Relaxed structures: Pm-3m YMg(110) on Fm-3m Cu(111)

4 cells of YMg(110) on 15 of Cu(111), with [001] along [10-1]; the film is strained by +1.6% and −0.4% in the plane and +0.2% along its normal. The learned potential PET-MAD placed the film on the substrate, for up to three pairs of terminations. DFT then relaxed up to 6 Å on each side of the interface, with the rest of the substrate held and the rest of the film rigid, and the same atoms of each slab alone.

The interface (90 Cu, 20 Mg and 20 Y atoms), relaxed in r2SCAN+rVV10:
130
Lattice="-7.5718 0 0 3.7859 -10.929 0 0 0 38.4" pbc="T T F"
Cu -2.523 -10.205 7.546
Cu 0.001 -10.205 7.546
Cu 2.524 -10.205 7.546
Cu -3.785 -8.019 7.546
Cu -1.261 -8.019 7.546
Cu 1.262 -8.019 7.546
Cu -5.047 -5.834 7.546
Cu -2.523 -5.834 7.546
Cu 0.001 -5.834 7.546
Cu -3.785 -3.648 7.546
Cu -1.261 -3.648 7.546
Cu 1.262 -3.648 7.546
Cu -5.047 -1.462 7.546
Cu -2.523 -1.462 7.546
Cu 0.001 -1.462 7.546
Cu -3.786 -9.477 9.573
Cu -1.262 -9.477 9.573
Cu 1.262 -9.477 9.573
Cu -2.524 -7.291 9.573
Cu 0 -7.291 9.573
Cu 2.524 -7.291 9.573
Cu -3.786 -5.106 9.573
Cu -1.262 -5.106 9.573
Cu 1.262 -5.106 9.573
Cu -5.048 -2.92 9.573
Cu -2.524 -2.92 9.573
Cu 0 -2.92 9.573
Cu -6.31 -0.734 9.573
Cu -3.786 -0.734 9.573
Cu -1.262 -0.734 9.573
Cu -3.781 -10.927 11.606
Cu -1.257 -10.927 11.606
Cu 1.267 -10.927 11.606
Cu -2.519 -8.741 11.606
Cu 0.005 -8.741 11.606
Cu 2.529 -8.741 11.606
Cu -3.781 -6.555 11.606
Cu -1.257 -6.555 11.606
Cu 1.267 -6.555 11.606
Cu -5.043 -4.369 11.606
Cu -2.519 -4.369 11.606
Cu 0.005 -4.369 11.606
Cu -6.305 -2.184 11.606
Cu -3.781 -2.184 11.606
Cu -1.257 -2.184 11.606
Cu -2.529 -10.205 13.619
Cu 0.019 -10.213 13.634
Cu -3.801 -8.014 13.65
Cu -1.253 -8.004 13.629
Cu -2.527 -5.809 13.633
Cu 2.516 -10.218 13.664
Cu 1.274 -8.026 13.67
Cu -5.05 -5.83 13.688
Cu 0.018 -5.822 13.652
Cu -6.305 -3.646 13.681
Cu -3.791 -3.638 13.679
Cu -1.258 -3.631 13.673
Cu -5.043 -1.464 13.664
Cu -2.517 -1.467 13.675
Cu -0.003 -1.463 13.671
Cu -1.237 -9.489 15.586
Cu -2.535 -7.26 15.622
Cu -3.802 -9.505 15.659
Cu 1.279 -9.51 15.743
Cu 0.032 -7.285 15.681
Cu -3.788 -5.11 15.729
Cu -1.242 -5.109 15.667
Cu -5.04 -2.926 15.743
Cu -6.311 -0.725 15.678
Cu -3.764 -0.745 15.712
Cu 2.523 -7.304 15.771
Cu 1.281 -5.112 15.774
Cu -2.516 -2.925 15.761
Cu 0.011 -2.923 15.751
Cu -1.26 -0.761 15.77
Cu -2.492 -8.745 17.517
Cu -1.263 -10.862 17.68
Cu -0.044 -8.748 17.683
Cu -1.27 -6.622 17.671
Cu -2.486 -4.462 17.745
Cu -3.753 -10.903 17.808
Cu -3.749 -6.604 17.815
Cu -0.017 -4.422 17.801
Cu -3.799 -2.165 17.815
Cu -6.281 -2.113 17.762
Cu 2.566 -8.765 17.862
Cu 1.247 -6.584 17.921
Cu -5.015 -4.352 17.893
Cu -1.233 -2.241 17.9
Cu -2.536 -0.011 17.92
Y -2.891 -8.792 20.124
Mg -4.819 -6.041 20.118
Mg -0.914 -6.011 20.083
Mg -4.715 -0.647 20.077
Mg -1.018 -0.615 20.112
Y 0.931 -8.798 20.211
Y -2.88 -3.346 20.22
Y 0.918 -3.312 20.225
Y -2.869 -6.058 22.84
Y -6.651 -0.582 22.837
Mg -0.994 -8.784 22.858
Mg 2.822 -8.784 22.866
Y 0.911 -6.052 22.863
Mg -4.763 -3.323 22.89
Mg -0.982 -3.316 22.887
Y -2.878 -0.588 22.86
Y -2.872 -8.783 25.547
Y 0.914 -8.783 25.547
Mg -4.765 -6.051 25.547
Mg -0.979 -6.051 25.547
Y -2.872 -3.319 25.547
Y 0.914 -3.319 25.547
Mg -4.765 -0.587 25.547
Mg -0.979 -0.587 25.547
Mg -0.978 -8.78 28.182
Mg 2.808 -8.78 28.182
Mg -4.763 -3.316 28.182
Mg -0.978 -3.316 28.182
Y -2.877 -6.051 28.261
Y 0.909 -6.051 28.261
Y -6.663 -0.586 28.261
Y -2.877 -0.586 28.261
Y -2.875 -8.792 30.77
Y 0.911 -8.792 30.77
Y -2.875 -3.328 30.77
Y 0.911 -3.328 30.77
Mg -4.768 -6.058 30.936
Mg -0.982 -6.058 30.936
Mg -4.768 -0.594 30.936
Mg -0.982 -0.594 30.936

The strained slab of Pm-3m YMg(110) alone (20 Mg and 20 Y atoms), relaxed in r2SCAN+rVV10:
40
Lattice="-7.5718 0 0 3.7859 -10.929 0 0 0 24" pbc="T T F"
Mg -4.776 -6.042 6.551
Mg -0.988 -6.042 6.551
Mg -4.774 -0.577 6.551
Mg -0.989 -0.577 6.55
Y -2.881 -8.773 6.781
Y 0.905 -8.773 6.782
Y -2.881 -3.309 6.781
Y 0.905 -3.309 6.781
Y -2.882 -6.038 9.232
Y 0.904 -6.038 9.233
Y -6.668 -0.574 9.232
Y -2.882 -0.573 9.233
Mg -0.989 -8.77 9.377
Mg 2.797 -8.77 9.377
Mg -4.775 -3.305 9.377
Mg -0.989 -3.305 9.377
Y -2.881 -8.768 12.01
Y 0.905 -8.768 12.01
Mg -4.774 -6.036 12.01
Mg -0.988 -6.036 12.01
Y -2.881 -3.304 12.01
Y 0.905 -3.304 12.01
Mg -4.774 -0.571 12.01
Mg -0.988 -0.571 12.01
Mg -0.987 -8.765 14.644
Mg 2.799 -8.765 14.644
Mg -4.773 -3.3 14.644
Mg -0.987 -3.3 14.644
Y -2.886 -6.036 14.723
Y 0.9 -6.036 14.723
Y -6.672 -0.571 14.723
Y -2.886 -0.571 14.723
Y -2.884 -8.777 17.232
Y 0.902 -8.777 17.232
Y -2.884 -3.312 17.232
Y 0.902 -3.312 17.232
Mg -4.777 -6.043 17.398
Mg -0.991 -6.043 17.398
Mg -4.777 -0.579 17.398
Mg -0.991 -0.579 17.398
